Relaxed surfaces of NbTa3S6 (P6322)

Miller indices refer to the conventional cell with roughly a = 5.7 Å, c = 12.8 Å. A slab's termination, or an adsorbate's site, needn't be the most stable one. Unless it was free, the lattice is the bulk crystal's, which may come from another functional.

A (0001) slab (4 Nb, 24 S and 12 Ta atoms, net moment 1.2 μB), relaxed in r2SCAN:
40
Lattice="5.7713 0 0 0 9.9962 0 0 0 27.6501" pbc="T T F"
Nb 2.865 8.329 7.672
S 1.911 0.025 9.09
S 4.817 1.678 9.062
S 1.924 3.338 9.072
S 4.806 4.982 9.061
S 1.927 6.627 9.087
S 4.823 8.34 9.074
Ta 5.743 0.024 10.646
Ta 2.911 1.698 10.619
Ta 0.003 3.333 10.63
Ta 2.91 4.969 10.64
Ta 5.746 6.638 10.622
Ta 2.877 8.329 10.686
S 1.909 0.019 12.2
S 4.818 1.68 12.217
S 1.917 3.338 12.213
S 4.812 4.982 12.218
S 1.924 6.639 12.202
S 4.816 8.336 12.21
Nb 2.88 1.666 13.823
Nb 0.006 6.664 13.827
S 0.962 1.641 15.448
S 3.841 3.338 15.441
S 3.839 6.678 15.433
S 0.969 8.336 15.437
S 3.845 9.98 15.433
S 0.976 5.017 15.451
Ta 2.911 1.64 17.028
Ta 0.009 3.331 16.964
Ta 2.914 5.022 17.004
Ta 5.746 6.696 17.031
Ta 2.882 8.331 17.02
Ta 5.747 9.967 17.01
S 0.958 1.629 18.563
S 3.834 3.341 18.576
S 0.975 5.023 18.56
S 3.84 6.676 18.588
S 0.961 8.336 18.578
S 3.851 9.98 18.589
Nb 0.021 3.331 19.978

A (0001) slab with H added as an adsorbate (1 H, 8 Nb, 48 S and 24 Ta atoms, net moment 1.7 μB), relaxed in r2SCAN with the first 42 atoms held:
81
Lattice="5.7713 9.9962 0 -5.7713 9.9962 0 0 0 27.6501" pbc="T T F"
Nb -2.906 8.329 6.422
Nb 2.865 8.329 6.422
S -0.954 1.678 7.812
S 1.924 3.338 7.822
S -0.965 4.982 7.811
S 1.927 6.627 7.837
S -0.948 8.34 7.824
S -3.861 10.021 7.84
S 1.911 10.021 7.84
S -0.954 11.674 7.812
S 1.924 13.335 7.822
S -0.965 14.978 7.811
S 1.927 16.623 7.837
S -0.948 18.336 7.824
Ta 0.003 3.333 9.38
Ta -2.861 4.969 9.39
Ta -0.025 6.638 9.372
Ta -2.895 8.329 9.436
Ta 2.877 8.329 9.436
Ta -0.028 10.021 9.396
Ta 5.743 10.021 9.396
Ta -2.861 11.694 9.369
Ta 2.911 11.694 9.369
Ta 0.003 13.329 9.38
Ta -2.861 14.965 9.39
Ta -0.025 16.635 9.372
S -3.862 10.015 10.95
S 1.909 10.015 10.95
S -0.954 1.68 10.967
S 1.917 3.338 10.963
S -0.959 4.982 10.968
S 1.924 6.639 10.952
S -0.955 8.336 10.96
S -0.954 11.676 10.967
S 1.917 13.334 10.963
S -0.959 14.978 10.968
S 1.924 16.635 10.952
S -0.955 18.332 10.96
Nb 0.006 6.664 12.577
Nb -2.892 11.662 12.573
Nb 2.88 11.662 12.573
Nb 0.006 16.66 12.577
S 0.978 5.022 14.205
S -1.93 6.676 14.183
S 3.841 6.679 14.184
S -4.804 8.333 14.189
S 0.967 8.337 14.187
S -1.926 9.98 14.182
S 3.845 9.983 14.183
S -4.805 11.633 14.203
S 0.96 11.634 14.187
S -1.935 13.336 14.179
S 3.837 13.333 14.194
S 0.977 15.013 14.19
Ta 0.013 3.332 15.721
Ta 0.006 13.327 15.693
Ta -2.868 5.022 15.755
Ta -0.025 6.7 15.784
Ta -2.889 8.328 15.77
Ta 2.881 8.334 15.77
Ta -0.023 9.976 15.759
Ta 5.747 9.964 15.763
Ta -2.851 11.64 15.778
Ta 2.9 11.636 15.778
Ta -2.85 15.015 15.755
Ta -0.023 16.683 15.78
S 0.982 5.023 17.306
S -1.936 6.673 17.34
S 3.841 6.678 17.335
S 0.961 8.345 17.328
S -1.918 9.978 17.336
S 3.847 9.983 17.34
S -4.807 11.625 17.307
S 0.942 11.654 17.315
S -1.901 13.337 17.324
S 3.837 13.339 17.31
S 0.957 14.991 17.313
S 0.961 18.325 17.327
Nb 0.019 3.331 18.697
Nb 0.026 13.328 18.82
H 0.064 13.328 20.652
